Relaxed structures from a DFT study of interstitial H in amorphous In-Ga-Zn oxide (In:Ga:Zn = 1:3:2)

They can include metastable forms and reference structures, such as a clean host or a free molecule. Learned potentials proposed many of the starting structures, and made any amorphous part.

A periodic cell (Ga36HIn12O96Zn24, charge +1), relaxed in r2SCAN:
169
Lattice="12.9295 0 0 0 12.9295 0 0 0 12.9295" pbc="T T T"
Ga 3.948 6.603 0.078
Ga 0.943 7.729 0.124
O 1.734 11.443 0.14
O 6.804 1.915 0.465
O 2.075 2.07 0.566
O 5.425 7.604 0.568
Ga 3.876 1.987 0.663
O 4.629 10.479 0.778
O 4.229 0.186 0.961
In 8.386 3.398 0.951
O 0.3 6.251 0.985
Ga 7.071 6.742 1.024
O 6.286 5.02 1.091
In 11.177 5.972 1.425
O 3.279 5.608 1.462
Ga 11.015 9.714 1.482
O 1.479 8.743 1.626
Ga 1.317 10.601 1.739
O 7.24 12.159 1.715
O 10.318 12.522 1.664
O 0.288 0.586 1.751
O 9.172 5.019 1.991
Ga 6.845 1.037 2.088
O 4.412 2.974 2.14
O 12.406 10.781 2.1
Ga 1.296 2.026 2.238
Ga 4.779 4.77 2.17
Zn 1.42 5.222 2.197
O 9.283 9.963 2.162
O 10.861 7.962 2.265
In 4.96 11.672 2.526
Ga 8.883 11.706 2.484
O 8.328 2.008 2.599
O 7.308 7.701 2.572
O 0.525 3.586 2.699
Ga 11.901 12.663 2.661
O 2.65 11.387 2.82
Ga 2.183 8.036 3.237
Ga 8.92 8.39 3.152
O 5.627 0.664 3.452
O 11.431 5.37 3.467
O 3.938 8.422 3.461
Zn 5.603 7.547 3.627
O 11.204 1.278 3.715
O 2.284 1.377 3.722
O 5.216 5.587 3.712
Zn 4.096 2.011 3.822
Zn 11.879 3.271 3.79
Ga 9.433 5.038 3.825
O 1.613 6.384 3.835
Ga 1.853 12.524 4.038
Ga 9.367 1.499 4.077
Zn 11.392 7.235 4.088
O 9.08 12.435 4.147
O 9.386 6.885 4.279
O 5.423 10.719 4.283
O 0.01 12.403 4.308
O 1.574 9.341 4.396
O 9.942 3.421 4.609
O 8.902 9.453 4.737
H 12.289 5.314 4.872
In 3.58 9.944 4.973
O 7.93 4.906 5.222
Zn 6.941 9.895 5.18
In 5.862 4.516 5.315
Zn 6.256 1.12 5.354
O 4.977 2.678 5.379
O 6.441 7.987 5.372
Ga 12.116 0.73 5.471
O 8.094 1.689 5.45
O 2.756 11.915 5.538
O 12.437 2.634 5.64
Ga 1.594 5.849 5.6
Zn 7.983 6.876 5.688
O 11.628 8.128 5.747
O 12.732 5.245 5.756
Zn 0.434 9.077 5.832
Ga 9.399 11.765 5.868
Ga 8.503 3.327 6.187
O 2.422 4.342 6.183
Ga 9.954 8.899 6.171
O 10.543 0.255 6.315
O 7.667 11.28 6.362
O 3.795 8.907 6.745
O 0.591 0.586 6.797
In 1.36 2.586 6.768
O 1.238 7.269 6.794
O 10.411 10.523 6.844
Ga 11.587 3.828 6.859
O 5.105 5.598 6.877
Zn 5.169 7.6 6.86
Ga 1.55 11.944 6.944
O 0.486 10.486 7.119
O 5.894 0.558 7.205
O 8.999 7.692 7.153
O 10.726 5.409 7.324
O 9.907 3.018 7.4
Zn 3.934 3.998 7.376
O 7.105 3.565 7.47
In 12.212 6.796 7.547
Zn 4.017 0.515 7.755
Ga 6.983 12.084 7.831
Zn 9.892 1.157 7.891
O 3.066 2.229 7.903
Zn 2.452 8.303 7.967
O 0.003 3.47 8.149
O 2.731 12.112 8.333
Zn 6.356 5.268 8.459
O 6.27 7.601 8.456
In 11.815 10.482 8.478
Zn 6.369 2.116 8.552
Zn 9.514 4.662 8.59
O 8.474 12.837 8.595
Ga 8.13 7.624 8.765
O 12 8.443 8.781
O 5.896 11.126 8.971
O 4.818 4.178 9.186
O 8.107 5.815 9.31
O 3.252 7.012 9.379
O 10.718 0.875 9.616
O 4.765 0.973 9.624
O 12.691 5.996 9.61
Zn 6.107 9.234 9.563
O 2.212 9.461 9.573
Ga 0.397 4.292 9.774
Ga 2.028 11.292 9.844
O 8.038 9.055 9.874
O 0.196 11.572 9.886
Ga 3.647 5.362 10.017
O 10.475 10.846 10.045
O 2.218 4.162 10.105
Ga 9.513 12.402 10.079
In 3.153 2.25 10.167
Ga 5.023 12.149 10.197
In 12.659 0.873 10.256
O 7.155 1.96 10.297
O 9.99 3.957 10.314
Ga 11.988 7.551 10.435
Ga 3.214 8.383 10.638
O 10.173 7.41 10.679
O 1.714 0.883 10.796
Zn 8.748 2.61 10.944
O 12.666 3.023 10.981
O 3.476 11.576 11.001
O 4.88 9.055 11.055
In 9.083 5.738 11.34
Zn 11.861 10.988 11.531
O 4.52 5.535 11.632
Ga 6.134 1.422 11.699
O 12.888 8.442 11.732
In 9.063 8.971 11.681
O 5.93 12.532 11.747
Ga 11.145 3.571 11.76
O 8.915 12.72 11.769
O 4.6 2.549 11.944
O 7.789 4.165 11.987
Zn 5.883 4.3 12.11
O 12.104 12.89 12.093
O 2.635 7.621 12.237
O 10.844 5.192 12.522
O 7.353 9.875 12.578
O 10.693 9.893 12.643
Zn 7.495 11.766 12.637
O 9.971 2.412 12.656
O 8.329 7.134 12.709
Ga 5.644 9.28 12.734
Zn 1.012 0.404 12.808
Ga 3.55 11.713 12.842
Zn 10.392 0.475 12.876

A periodic cell (Ga36HIn12O96Zn24, charge +1), relaxed in HSE06:
169
Lattice="12.9295 0 0 0 12.9295 0 0 0 12.9295" pbc="T T T"
Ga 3.945 6.605 0.084
Ga 0.948 7.721 0.128
O 1.741 11.445 0.148
O 6.807 1.917 0.469
O 2.073 2.058 0.575
O 5.413 7.617 0.564
Ga 3.87 1.983 0.662
O 4.639 10.494 0.777
O 4.23 0.185 0.956
In 8.408 3.38 0.954
O 0.29 6.251 0.986
Ga 7.051 6.748 1.018
O 6.256 5.041 1.091
In 11.175 5.972 1.426
O 3.271 5.616 1.465
Ga 11.01 9.711 1.474
O 1.481 8.737 1.629
Ga 1.316 10.593 1.735
O 7.262 12.158 1.711
O 10.326 12.521 1.674
O 0.273 0.597 1.751
O 9.169 4.997 1.989
Ga 6.854 1.024 2.08
O 4.398 2.982 2.128
O 12.406 10.771 2.089
Ga 1.298 2.018 2.242
Ga 4.763 4.774 2.171
Zn 1.408 5.222 2.201
O 9.293 9.967 2.176
O 10.849 7.957 2.251
In 4.942 11.674 2.527
Ga 8.894 11.708 2.492
O 8.338 1.991 2.59
O 7.306 7.705 2.558
O 0.534 3.575 2.709
Ga 11.906 12.66 2.664
O 2.642 11.386 2.812
Ga 8.913 8.389 3.145
Ga 2.182 8.036 3.241
O 5.635 0.653 3.436
O 11.425 5.37 3.454
O 3.932 8.419 3.469
Zn 5.6 7.544 3.627
O 11.207 1.275 3.728
O 2.298 1.357 3.707
O 5.217 5.581 3.707
Zn 4.108 2.003 3.802
Zn 11.882 3.268 3.798
Ga 9.427 5.031 3.814
O 1.617 6.386 3.84
Ga 1.854 12.515 4.037
Ga 9.373 1.499 4.073
Zn 11.372 7.233 4.083
O 9.092 12.43 4.154
O 9.375 6.875 4.259
O 5.406 10.716 4.272
O 0.012 12.405 4.301
O 1.578 9.333 4.403
O 9.936 3.423 4.597
O 8.893 9.434 4.735
H 12.277 5.312 4.855
In 3.579 9.929 4.976
O 7.925 4.899 5.22
Zn 6.938 9.908 5.176
O 5.002 2.684 5.347
In 5.864 4.519 5.3
Zn 6.267 1.13 5.353
O 8.107 1.691 5.446
O 6.442 7.992 5.364
Ga 12.123 0.735 5.466
O 2.748 11.889 5.529
Ga 1.571 5.847 5.598
O 12.439 2.637 5.653
O 12.714 5.246 5.737
Zn 7.987 6.883 5.675
O 11.618 8.128 5.744
Zn 0.418 9.087 5.826
Ga 9.409 11.772 5.877
Ga 8.509 3.328 6.18
O 2.404 4.349 6.192
Ga 9.949 8.901 6.169
O 10.563 0.247 6.323
O 7.677 11.286 6.368
O 3.788 8.883 6.731
O 0.62 0.595 6.763
In 1.358 2.594 6.78
O 1.221 7.261 6.799
O 10.414 10.519 6.838
Ga 11.601 3.843 6.864
O 5.127 5.589 6.863
Zn 5.186 7.599 6.856
Ga 1.552 11.944 6.937
O 8.993 7.697 7.149
O 0.474 10.498 7.113
O 5.899 0.558 7.209
O 9.919 3.036 7.387
Zn 3.919 4.029 7.385
O 10.755 5.419 7.356
O 7.132 3.557 7.481
In 12.216 6.81 7.564
Zn 4.016 0.528 7.764
Ga 6.992 12.091 7.834
Zn 9.915 1.171 7.885
O 3.064 2.241 7.904
Zn 2.464 8.279 7.97
O 0.016 3.487 8.149
O 2.731 12.11 8.324
Zn 6.364 5.249 8.454
O 6.273 7.621 8.455
In 11.82 10.478 8.474
Zn 6.395 2.101 8.551
Zn 9.52 4.666 8.595
O 8.478 12.858 8.593
Ga 8.123 7.623 8.758
O 11.989 8.444 8.796
O 5.913 11.143 8.984
O 4.807 4.204 9.181
O 8.11 5.822 9.312
O 3.248 7.006 9.396
O 10.74 0.876 9.605
O 4.75 0.975 9.628
O 12.705 6.003 9.621
Zn 6.126 9.245 9.577
O 2.224 9.456 9.573
Ga 0.402 4.296 9.781
Ga 2.033 11.281 9.832
O 8.056 9.038 9.883
O 0.208 11.573 9.875
Ga 3.642 5.361 10.038
O 10.49 10.87 10.018
O 2.221 4.156 10.116
Ga 9.525 12.417 10.066
In 3.145 2.249 10.161
Ga 5.02 12.157 10.2
In 12.66 0.865 10.269
O 7.142 1.969 10.312
O 9.973 3.963 10.326
Ga 11.988 7.546 10.448
Ga 3.218 8.382 10.642
O 10.182 7.394 10.717
O 1.702 0.91 10.79
Zn 8.73 2.622 10.967
O 12.649 3.032 10.973
O 3.47 11.587 10.999
O 4.878 9.064 11.056
In 9.076 5.733 11.348
Zn 11.842 10.987 11.521
O 4.515 5.533 11.646
Ga 6.126 1.423 11.708
O 12.884 8.427 11.747
In 9.05 8.943 11.696
O 5.933 12.537 11.743
Ga 11.136 3.575 11.759
O 8.926 12.712 11.757
O 4.595 2.542 11.948
O 7.791 4.169 12.015
Zn 5.877 4.294 12.136
O 12.103 12.883 12.088
O 2.636 7.621 12.239
O 10.826 5.178 12.543
O 7.348 9.872 12.566
O 10.674 9.883 12.638
Zn 7.5 11.764 12.628
O 9.974 2.409 12.658
O 8.3 7.124 12.695
Ga 5.641 9.287 12.733
Zn 1.007 0.398 12.817
Ga 3.551 11.713 12.841
Zn 10.392 0.467 12.879

A periodic cell (Ga36HIn12O96Zn24, charge -1), relaxed in r2SCAN:
169
Lattice="12.9295 0 0 0 12.9295 0 0 0 12.9295" pbc="T T T"
Ga 1.034 7.843 0.043
Ga 4.029 6.648 0.115
O 1.808 11.458 0.1
O 6.836 1.933 0.458
O 2.076 2.074 0.489
Ga 3.873 2.002 0.641
O 5.482 7.598 0.712
O 0.316 6.312 0.762
O 4.686 10.494 0.753
O 4.253 0.205 0.936
In 8.51 3.371 0.872
O 6.075 5.019 1.009
Ga 7.212 6.519 1.199
In 11.239 6.163 1.316
O 3.212 5.664 1.441
Ga 11.026 9.77 1.466
O 0.185 0.701 1.624
O 1.509 8.764 1.598
Ga 1.357 10.62 1.696
O 7.278 12.159 1.674
O 10.343 12.529 1.661
Ga 6.93 1.041 2.05
O 8.574 5.12 2.007
O 12.452 10.825 2.041
O 4.315 2.989 2.15
Zn 1.376 5.278 2.092
O 10.791 8.004 2.148
Ga 1.268 2.072 2.154
Ga 4.684 4.795 2.194
O 9.307 9.996 2.168
O 8.439 1.978 2.522
In 4.996 11.68 2.488
Ga 8.906 11.72 2.481
O 7.413 7.71 2.602
Ga 11.92 12.72 2.633
O 0.565 3.645 2.663
O 2.683 11.393 2.771
Ga 9.076 8.342 3.144
O 11.194 5.202 3.154
Ga 2.179 8.035 3.223
O 5.713 0.671 3.398
O 3.938 8.436 3.424
O 2.26 1.345 3.565
Zn 5.643 7.593 3.563
O 11.232 1.34 3.714
Zn 4.116 1.902 3.747
Ga 9.217 5.014 3.726
O 5.204 5.675 3.671
Zn 11.894 3.417 3.797
O 1.489 6.413 3.78
Ga 1.872 12.524 3.99
Ga 9.39 1.538 4.07
O 9.107 12.46 4.139
O 0.026 12.441 4.248
O 9.448 6.811 4.332
O 5.458 10.757 4.261
O 1.579 9.345 4.367
O 9.842 3.449 4.559
Zn 11.45 6.516 4.586
O 8.962 9.444 4.7
In 3.603 9.935 4.933
Zn 7.001 9.897 5.13
In 5.681 4.32 5.173
O 7.817 4.895 5.227
Zn 6.307 0.873 5.339
O 6.449 8.04 5.332
Ga 12.162 0.802 5.418
O 8.062 1.689 5.419
O 2.737 11.847 5.463
O 12.494 2.699 5.616
Ga 1.421 5.843 5.551
O 4.239 1.394 5.657
Zn 7.914 6.827 5.65
O 12.559 5.352 5.775
O 11.634 8.06 5.783
Zn 0.411 9.029 5.771
Ga 9.471 11.744 5.836
H 4.458 2.299 5.949
Ga 8.502 3.343 6.138
Ga 9.978 8.841 6.125
O 2.387 4.42 6.161
O 10.639 0.211 6.295
O 7.71 11.303 6.308
O 0.653 0.612 6.735
O 3.83 8.908 6.702
In 1.395 2.622 6.782
O 5.259 5.619 6.84
O 1.236 7.288 6.783
Zn 5.219 7.611 6.835
O 10.441 10.475 6.806
Ga 11.636 3.934 6.855
Ga 1.591 11.951 6.895
O 8.951 7.688 7.099
O 0.54 10.472 7.055
O 6.104 0.568 7.293
O 10.017 2.977 7.261
Zn 3.891 4.261 7.417
O 10.706 5.412 7.541
Zn 4.066 0.644 7.601
In 12.233 6.778 7.618
O 7.471 3.587 7.763
Zn 10 1.161 7.853
Zn 2.489 8.307 7.916
Ga 7.119 12.049 7.855
O 3.091 2.404 7.954
O 0.044 3.518 8.171
O 2.822 12.177 8.242
Zn 6.412 5.245 8.441
In 11.879 10.486 8.399
O 6.282 7.727 8.456
Zn 6.533 2.058 8.553
Zn 9.344 4.489 8.556
O 8.648 12.765 8.55
Ga 8.122 7.631 8.718
O 11.958 8.45 8.818
O 6.036 11.134 9.025
O 4.828 4.272 9.195
O 8.117 5.87 9.361
O 3.273 7.045 9.352
O 2.322 9.503 9.514
O 10.769 0.924 9.623
O 4.788 1.011 9.555
O 12.812 6.062 9.701
Zn 6.243 9.271 9.668
Ga 2.124 11.338 9.75
Ga 0.425 4.316 9.812
O 0.3 11.607 9.764
O 8.192 8.984 9.929
O 10.625 10.851 9.996
In 3.199 2.297 10.133
Ga 3.647 5.418 10.056
Ga 5.079 12.214 10.136
Ga 9.634 12.373 10.066
In 12.717 0.848 10.224
O 2.239 4.206 10.184
O 7.234 1.814 10.311
O 10.012 3.967 10.329
Ga 12.079 7.623 10.478
Ga 3.312 8.426 10.599
O 1.764 0.91 10.75
Zn 8.798 2.554 10.906
O 3.542 11.595 10.94
O 12.688 3.048 11.02
O 10.393 7.31 11.082
O 4.97 9.04 11.103
In 9.057 5.699 11.34
Zn 12.014 10.846 11.478
O 4.544 5.603 11.631
Ga 6.165 1.429 11.722
O 0.083 8.675 11.666
O 5.926 12.54 11.746
O 8.972 12.629 11.735
Ga 11.139 3.515 11.783
In 9.091 8.874 11.806
O 4.627 2.552 11.925
O 7.767 4.1 11.944
O 12.174 12.783 12.021
Zn 5.869 4.314 12.098
O 2.723 7.677 12.208
O 9.986 2.268 12.584
O 7.39 9.862 12.58
O 10.704 9.935 12.628
Zn 7.512 11.747 12.59
O 8.243 7.058 12.704
Zn 10.472 0.349 12.825
Zn 1.048 0.393 12.764
O 10.542 4.888 12.837
Ga 5.714 9.211 12.811
Ga 3.632 11.725 12.784

A periodic cell (Ga36HIn12O96Zn24, charge -1), relaxed in HSE06:
169
Lattice="12.9295 0 0 0 12.9295 0 0 0 12.9295" pbc="T T T"
Ga 4.046 6.644 0.129
Ga 1.053 7.803 0.069
O 1.806 11.46 0.109
O 6.816 1.917 0.453
O 2.081 2.06 0.504
Ga 3.872 1.991 0.643
O 5.5 7.603 0.696
O 4.694 10.496 0.75
O 0.352 6.288 0.817
O 4.257 0.194 0.928
In 8.45 3.361 0.894
O 6.095 5.023 1.016
Ga 7.226 6.529 1.181
In 11.281 6.15 1.338
Ga 11.024 9.759 1.442
O 3.244 5.655 1.453
O 0.17 0.706 1.623
O 1.512 8.755 1.612
Ga 1.35 10.607 1.69
O 7.294 12.15 1.669
O 10.344 12.537 1.661
Ga 6.912 1.015 2.04
O 8.6 5.105 1.99
O 12.447 10.814 2.023
O 4.33 2.981 2.142
Zn 1.413 5.257 2.13
O 10.781 7.996 2.11
Ga 1.267 2.055 2.16
Ga 4.708 4.782 2.198
O 9.329 10 2.177
O 8.411 1.96 2.52
In 4.97 11.664 2.493
Ga 8.916 11.72 2.481
O 7.428 7.697 2.594
Ga 11.92 12.715 2.63
O 0.582 3.626 2.683
O 2.673 11.383 2.763
Ga 9.087 8.339 3.133
O 11.204 5.199 3.161
Ga 2.181 8.033 3.238
O 5.7 0.648 3.388
O 3.938 8.424 3.44
O 2.267 1.315 3.551
Zn 5.647 7.577 3.565
O 11.227 1.33 3.719
Zn 4.113 1.885 3.737
Ga 9.225 5.013 3.712
O 5.229 5.654 3.672
Zn 11.899 3.409 3.803
O 1.519 6.407 3.805
Ga 1.869 12.504 3.992
Ga 9.385 1.534 4.057
O 9.111 12.452 4.14
O 0.024 12.439 4.236
O 9.46 6.806 4.316
O 5.441 10.737 4.25
O 1.587 9.331 4.388
O 9.835 3.441 4.531
Zn 11.445 6.505 4.612
O 8.963 9.426 4.696
In 3.606 9.912 4.948
Zn 7.004 9.904 5.125
In 5.705 4.312 5.176
O 7.834 4.897 5.215
Zn 6.291 0.941 5.341
O 6.458 8.04 5.323
Ga 12.164 0.801 5.411
O 8.071 1.694 5.416
O 2.727 11.817 5.46
O 12.495 2.696 5.624
Ga 1.42 5.841 5.569
Zn 7.933 6.837 5.637
O 4.228 1.39 5.659
O 12.563 5.35 5.783
O 11.633 8.059 5.797
Zn 0.409 9.035 5.791
Ga 9.478 11.744 5.837
H 4.412 2.295 5.947
Ga 8.519 3.349 6.121
Ga 9.979 8.845 6.126
O 2.377 4.412 6.174
O 10.65 0.203 6.293
O 7.725 11.295 6.324
O 0.675 0.617 6.703
O 3.826 8.885 6.705
In 1.392 2.622 6.79
O 5.264 5.608 6.823
O 1.229 7.278 6.801
Zn 5.236 7.605 6.823
O 10.446 10.474 6.803
Ga 11.649 3.939 6.865
Ga 1.59 11.952 6.893
O 8.955 7.694 7.102
O 0.522 10.491 7.063
O 10.027 2.991 7.242
O 6.101 0.581 7.296
Zn 3.887 4.269 7.42
Zn 4.064 0.648 7.618
O 10.726 5.416 7.55
In 12.234 6.786 7.633
O 7.492 3.599 7.747
Zn 10.013 1.172 7.834
Ga 7.115 12.06 7.849
Zn 2.499 8.284 7.936
O 3.083 2.402 7.96
O 0.053 3.514 8.173
O 2.805 12.172 8.249
Zn 6.41 5.25 8.436
O 6.288 7.724 8.447
In 11.874 10.479 8.407
Zn 6.576 2.06 8.539
Zn 9.348 4.503 8.554
O 8.621 12.814 8.556
Ga 8.125 7.635 8.721
O 11.995 8.455 8.828
O 6.023 11.147 9.01
O 4.819 4.298 9.19
O 8.113 5.879 9.361
O 3.263 7.037 9.385
O 2.325 9.494 9.531
O 10.793 0.92 9.592
O 4.768 1.002 9.572
Zn 6.232 9.277 9.646
O 12.803 6.049 9.698
Ga 0.426 4.311 9.814
Ga 2.111 11.322 9.752
O 0.291 11.601 9.785
O 8.175 9.001 9.912
O 10.603 10.885 9.968
In 3.184 2.287 10.129
Ga 3.641 5.411 10.077
Ga 5.063 12.205 10.135
Ga 9.627 12.411 10.051
In 12.711 0.859 10.232
O 2.238 4.194 10.189
O 7.206 1.864 10.322
O 9.987 3.967 10.332
Ga 12.068 7.603 10.483
Ga 3.31 8.422 10.62
O 1.742 0.933 10.75
O 3.528 11.599 10.944
Zn 8.766 2.588 10.951
O 12.664 3.057 11.01
O 10.339 7.339 10.973
O 4.969 9.047 11.098
In 9.063 5.713 11.335
Zn 11.949 10.91 11.468
O 4.537 5.594 11.647
Ga 6.136 1.422 11.708
O 0.067 8.586 11.708
O 5.935 12.536 11.726
O 8.978 12.668 11.724
Ga 11.129 3.551 11.779
In 9.079 8.874 11.777
O 4.612 2.546 11.928
O 7.771 4.126 11.971
O 12.151 12.825 12.021
Zn 5.864 4.308 12.107
O 2.743 7.68 12.235
O 9.978 2.331 12.623
O 7.396 9.869 12.565
O 10.692 9.926 12.606
Zn 7.525 11.756 12.578
O 8.246 7.068 12.685
Zn 1.039 0.392 12.769
Zn 10.454 0.404 12.842
O 10.621 4.992 12.763
Ga 5.723 9.218 12.8
Ga 3.625 11.715 12.786

A periodic cell (Ga36HIn12O96Zn24, charge -1), relaxed in r2SCAN:
169
Lattice="12.9295 0 0 0 12.9295 0 0 0 12.9295" pbc="T T T"
Ga 4.102 6.514 0.031
Ga 1.106 7.819 0.083
O 1.74 11.427 0.166
O 6.987 1.805 0.321
Ga 3.922 1.845 0.568
O 2.149 2.105 0.603
O 5.493 7.548 0.664
O 4.671 10.392 0.805
O 4.242 0.065 0.89
In 8.477 3.332 0.885
O 0.402 6.311 0.856
O 6.044 5.019 1.027
Ga 7.215 6.529 1.172
O 3.237 5.443 1.252
In 11.316 6.221 1.327
Ga 10.986 9.853 1.46
O 1.531 8.782 1.64
O 0.288 0.683 1.726
O 7.17 12.285 1.746
O 10.31 12.618 1.679
Ga 1.315 10.635 1.795
O 4.894 2.626 1.911
O 8.555 5.137 1.962
Ga 6.627 1.259 2.079
Ga 4.618 4.503 2.059
O 10.768 8.071 2.11
O 12.408 10.868 2.109
Zn 1.472 5.234 2.153
O 9.282 10.102 2.178
Ga 1.338 2.084 2.263
O 7.442 7.804 2.52
In 5.038 11.717 2.507
Ga 8.832 11.832 2.484
O 8.227 2.078 2.618
O 0.565 3.637 2.716
Ga 11.906 12.769 2.663
O 2.675 11.412 2.842
O 11.195 5.227 3.141
Ga 9.094 8.408 3.116
Ga 2.143 8.028 3.27
H 5.846 6.014 3.492
Zn 5.723 7.774 3.485
O 5.583 0.696 3.563
O 3.915 8.291 3.554
O 2.377 1.438 3.706
O 11.18 1.357 3.732
O 3.951 4.311 3.725
Ga 9.229 5.05 3.668
Zn 11.877 3.423 3.817
O 1.459 6.406 3.812
Zn 4.107 2.316 3.94
Ga 1.928 12.605 4.041
Ga 9.324 1.565 4.064
O 5.457 10.614 4.187
O 9.086 12.498 4.164
O 9.454 6.838 4.295
O 0.072 12.527 4.28
O 1.579 9.379 4.392
O 9.823 3.499 4.541
Zn 11.467 6.501 4.607
O 8.971 9.458 4.702
In 5.615 4.829 4.918
In 3.592 9.958 4.941
O 7.769 4.923 5.149
Zn 7.02 9.926 5.153
O 6.471 8.055 5.324
Zn 6.267 1.197 5.371
Ga 12.131 0.807 5.461
O 8.115 1.713 5.506
O 2.797 11.948 5.542
O 12.467 2.688 5.638
O 5.143 2.839 5.62
Ga 1.455 5.766 5.57
Zn 7.964 6.87 5.627
O 12.57 5.33 5.787
O 11.647 8.055 5.789
Zn 0.431 9.01 5.812
Ga 9.444 11.771 5.857
Ga 8.493 3.412 6.118
Ga 10 8.858 6.118
O 10.626 0.206 6.341
O 2.368 4.355 6.264
O 7.694 11.311 6.341
O 5.164 5.653 6.742
O 3.834 8.965 6.733
O 0.598 0.596 6.817
In 1.351 2.601 6.829
O 1.256 7.26 6.769
Zn 5.209 7.655 6.807
O 10.428 10.488 6.811
Ga 11.627 3.944 6.877
Ga 1.56 11.952 6.926
Zn 4.1 3.836 7.136
O 8.971 7.702 7.094
O 0.511 10.475 7.071
O 5.951 0.614 7.245
O 10.003 3.015 7.261
O 10.713 5.439 7.551
In 12.26 6.779 7.636
O 7.474 3.693 7.712
Zn 4.062 0.469 7.756
Ga 7.035 12.119 7.827
Zn 9.944 1.201 7.854
O 3.087 2.162 7.881
Zn 2.52 8.225 7.913
O 0.009 3.493 8.206
Zn 6.393 5.33 8.337
O 2.759 12.062 8.315
O 6.302 7.633 8.418
In 11.842 10.488 8.418
Zn 6.427 2.223 8.497
O 8.563 12.824 8.549
Zn 9.34 4.513 8.563
Ga 8.16 7.624 8.723
O 12.007 8.457 8.832
O 4.902 4.116 9.01
O 5.962 11.113 8.951
O 3.357 6.962 9.304
O 8.129 5.882 9.373
O 2.299 9.364 9.543
O 4.765 0.899 9.631
O 10.755 0.915 9.61
Zn 6.224 9.243 9.594
O 12.843 6.058 9.714
Ga 0.455 4.311 9.818
Ga 2.074 11.179 9.795
Ga 3.743 5.288 9.888
O 8.155 9.011 9.894
O 0.268 11.54 9.858
O 10.561 10.881 9.99
In 3.184 2.208 10.119
O 2.291 4.13 10.078
Ga 9.567 12.404 10.053
O 7.215 1.908 10.216
Ga 5.038 12.085 10.191
In 12.692 0.87 10.26
O 10.02 3.984 10.333
Ga 12.098 7.62 10.498
Ga 3.356 8.307 10.59
O 1.727 0.914 10.843
Zn 8.772 2.605 10.913
O 12.705 3.068 11.041
O 10.358 7.378 10.987
O 3.491 11.48 10.987
O 4.995 9.007 11.068
In 9.079 5.735 11.345
O 4.627 5.53 11.489
Zn 11.964 10.929 11.478
Ga 6.194 1.372 11.614
O 0.091 8.599 11.735
O 5.968 12.485 11.709
O 8.94 12.665 11.737
Ga 11.153 3.571 11.788
In 9.078 8.923 11.772
O 4.643 2.485 11.87
O 7.794 4.136 11.971
Zn 5.892 4.231 12.091
O 12.154 12.851 12.073
O 2.781 7.608 12.219
O 10.002 2.336 12.608
O 7.392 9.898 12.594
O 10.698 9.984 12.614
O 8.234 7.096 12.677
Zn 7.503 11.799 12.692
Zn 1.046 0.408 12.822
Zn 10.424 0.402 12.825
O 10.635 5.011 12.783
Ga 5.731 9.185 12.793
Ga 3.563 11.561 12.835
